Relaxed crystal structures

Mg2HgCdSe4 (P-4m2), relaxed in r2SCAN+rVV10:
{"group": "P-4m2", "cell": {"a": 4.265, "c": 24.054}, "sites": [["Hg", "2g", 0, 0.5, 0.0656], ["Cd", "2g", 0, 0.5, 0.8044], ["Mg", "2g", 0, 0.5, 0.3199], ["Mg", "2g", 0, 0.5, 0.5601], ["Se", "1a", 0, 0, 0], ["Se", "2f", 0.5, 0.5, 0.1313], ["Se", "2e", 0, 0, 0.2605], ["Se", "2f", 0.5, 0.5, 0.3799], ["Se", "1d", 0, 0, 0.5]]}
